Relaxed surfaces of Ti6Ge5 (Ibam)

Miller indices refer to the conventional cell with roughly a = 8.0 Å, b = 16.9 Å, c = 5.2 Å. A slab's termination, or an adsorbate's site, needn't be the most stable one. Unless it was free, the lattice is the bulk crystal's, which may come from another functional.

A (001) slab (30 Ge and 36 Ti atoms), relaxed in RPBE:
66
Lattice="8.0315 0 0 0 17.104 0 0 0 22.6199" pbc="T T F"
Ti 4.221 3.338 7.447
Ti 7.832 11.908 7.422
Ge 7.979 17.098 7.456
Ge 0.782 9.746 8.272
Ge 3.293 1.195 8.451
Ge 2.529 5.021 8.539
Ge 6.513 3.653 8.622
Ge 7.282 7.369 8.573
Ge 5.519 12.198 8.559
Ge 1.514 13.524 8.571
Ti 5.978 1.112 8.724
Ge 4.718 15.963 8.705
Ti 6.162 9.678 8.819
Ti 1.997 16.057 8.755
Ti 0.946 2.334 8.894
Ti 1.94 7.51 8.906
Ti 7.061 14.735 8.879
Ti 5.033 6.101 8.966
Ti 3.038 10.97 8.975
Ti 0.104 5.294 9.818
Ge 4.062 8.566 9.845
Ti 3.909 13.829 9.807
Ti 4.051 3.292 9.989
Ti 7.983 11.819 9.96
Ge 7.993 17.101 9.999
Ti 2.113 1.076 11.235
Ti 1.933 9.618 11.246
Ge 4.807 1.206 11.329
Ti 7.186 2.416 11.318
Ge 1.664 3.626 11.313
Ge 5.717 4.902 11.324
Ti 3.199 6.108 11.321
Ge 0.804 7.341 11.308
Ge 7.228 9.763 11.312
Ti 4.832 10.996 11.299
Ge 2.315 12.202 11.296
Ge 6.367 13.478 11.306
Ti 0.846 14.688 11.302
Ge 3.224 15.898 11.291
Ti 6.099 7.486 11.374
Ti 5.919 16.028 11.385
Ge 0.039 0.003 12.62
Ti 3.98 13.812 12.631
Ti 0.048 5.285 12.659
Ti 4.122 3.275 12.812
Ge 3.97 8.538 12.775
Ti 7.927 11.81 12.802
Ti 4.994 6.134 13.645
Ti 0.97 2.369 13.741
Ti 6.092 9.594 13.714
Ti 2.998 11.003 13.654
Ti 7.086 14.769 13.726
Ti 1.87 7.426 13.801
Ti 6.035 1.047 13.865
Ge 3.314 1.141 13.915
Ti 2.053 15.992 13.896
Ge 6.518 3.58 14.049
Ge 0.75 9.735 14.047
Ge 1.518 13.451 13.998
Ge 2.513 4.906 14.061
Ge 5.502 12.083 14.081
Ge 4.738 15.909 14.169
Ge 7.249 7.358 14.348
Ge 0.052 0.005 15.164
Ti 0.199 5.196 15.198
Ti 3.81 13.766 15.172

A (001) slab with N added as an adsorbate (30 Ge, 1 N and 36 Ti atoms), relaxed in RPBE with the first 41 atoms held:
67
Lattice="8.0315 0 0 0 17.104 0 0 0 22.6199" pbc="T T F"
Ti 4.221 3.338 6.197
Ti 7.832 11.908 6.172
Ge 7.979 17.098 6.206
Ge 0.782 9.746 7.022
Ge 3.293 1.195 7.201
Ge 2.529 5.021 7.289
Ge 7.282 7.369 7.323
Ge 5.519 12.198 7.309
Ge 1.514 13.524 7.321
Ge 6.513 3.653 7.372
Ti 5.978 1.112 7.474
Ge 4.718 15.963 7.455
Ti 1.997 16.057 7.505
Ti 0.946 2.334 7.644
Ti 6.162 9.678 7.569
Ti 7.061 14.735 7.629
Ti 5.033 6.101 7.716
Ti 1.94 7.51 7.656
Ti 3.038 10.97 7.725
Ti 0.104 5.294 8.568
Ge 4.062 8.566 8.595
Ti 3.909 13.829 8.557
Ti 4.051 3.292 8.739
Ti 7.983 11.819 8.71
Ge 7.993 17.101 8.749
Ti 2.113 1.076 9.985
Ti 1.933 9.618 9.996
Ti 4.832 10.996 10.049
Ge 2.315 12.202 10.046
Ge 3.224 15.898 10.041
Ge 4.807 1.206 10.079
Ti 7.186 2.416 10.068
Ge 1.664 3.626 10.063
Ge 5.717 4.902 10.074
Ti 3.199 6.108 10.071
Ge 0.804 7.341 10.058
Ti 6.099 7.486 10.124
Ge 7.228 9.763 10.062
Ge 6.367 13.478 10.056
Ti 0.846 14.688 10.052
Ti 5.919 16.028 10.135
Ge 0.038 0.003 11.368
Ti 0.021 5.303 11.41
Ti 3.98 13.82 11.38
Ge 3.967 8.549 11.507
Ti 4.202 3.256 11.579
Ti 7.933 11.806 11.554
Ti 5.008 6.136 12.371
Ti 2.988 11.01 12.408
Ti 0.962 2.355 12.504
Ti 6.067 9.631 12.464
Ti 7.088 14.771 12.475
Ti 6.047 1.063 12.635
Ti 2.055 15.995 12.644
Ge 3.324 1.137 12.668
Ge 2.468 4.763 12.651
Ti 1.934 7.374 12.7
Ge 6.572 3.59 12.806
Ge 0.74 9.713 12.782
Ge 5.5 12.106 12.831
Ge 1.518 13.451 12.751
Ge 7.252 7.395 12.941
Ge 4.74 15.916 12.909
Ti 3.808 13.779 13.926
Ge 0.054 17.094 13.914
Ti 0.362 5.355 14.054
N 2.051 6.139 14.162

A (001) slab with N added as an adsorbate (30 Ge, 1 N and 36 Ti atoms), relaxed in RPBE with the first 41 atoms held:
67
Lattice="8.0315 0 0 0 17.104 0 0 0 22.6199" pbc="T T F"
Ti 4.221 3.338 6.197
Ti 7.832 11.908 6.172
Ge 7.979 17.098 6.206
Ge 0.782 9.746 7.022
Ge 3.293 1.195 7.201
Ge 2.529 5.021 7.289
Ge 7.282 7.369 7.323
Ge 5.519 12.198 7.309
Ge 1.514 13.524 7.321
Ge 6.513 3.653 7.372
Ti 5.978 1.112 7.474
Ge 4.718 15.963 7.455
Ti 1.997 16.057 7.505
Ti 0.946 2.334 7.644
Ti 6.162 9.678 7.569
Ti 7.061 14.735 7.629
Ti 5.033 6.101 7.716
Ti 1.94 7.51 7.656
Ti 3.038 10.97 7.725
Ti 0.104 5.294 8.568
Ge 4.062 8.566 8.595
Ti 3.909 13.829 8.557
Ti 4.051 3.292 8.739
Ti 7.983 11.819 8.71
Ge 7.993 17.101 8.749
Ti 2.113 1.076 9.985
Ti 1.933 9.618 9.996
Ti 4.832 10.996 10.049
Ge 2.315 12.202 10.046
Ge 3.224 15.898 10.041
Ge 4.807 1.206 10.079
Ti 7.186 2.416 10.068
Ge 1.664 3.626 10.063
Ge 5.717 4.902 10.074
Ti 3.199 6.108 10.071
Ge 0.804 7.341 10.058
Ti 6.099 7.486 10.124
Ge 7.228 9.763 10.062
Ge 6.367 13.478 10.056
Ti 0.846 14.688 10.052
Ti 5.919 16.028 10.135
Ge 3.977 8.563 11.103
Ge 0.046 0.003 11.372
Ti 0.062 5.281 11.403
Ti 3.986 13.801 11.38
Ti 4.114 3.289 11.577
Ti 7.879 11.813 11.564
Ti 0.999 2.383 12.499
Ti 4.925 6.502 12.53
Ti 3.05 10.686 12.503
Ti 7.107 14.759 12.477
Ti 6.04 1.055 12.616
Ti 5.822 9.445 12.626
Ti 2.059 15.969 12.644
Ge 3.321 1.133 12.661
Ti 2.178 7.626 12.691
Ge 6.551 3.586 12.791
Ge 2.538 4.991 12.812
Ge 0.636 9.701 12.767
Ge 5.448 12.027 12.83
Ge 1.532 13.394 12.756
Ge 4.75 15.901 12.915
Ge 7.398 7.387 12.979
N 4.003 8.519 13.114
Ge 0.061 0 13.912
Ti 3.809 13.766 13.926
Ti 0.221 5.201 13.956
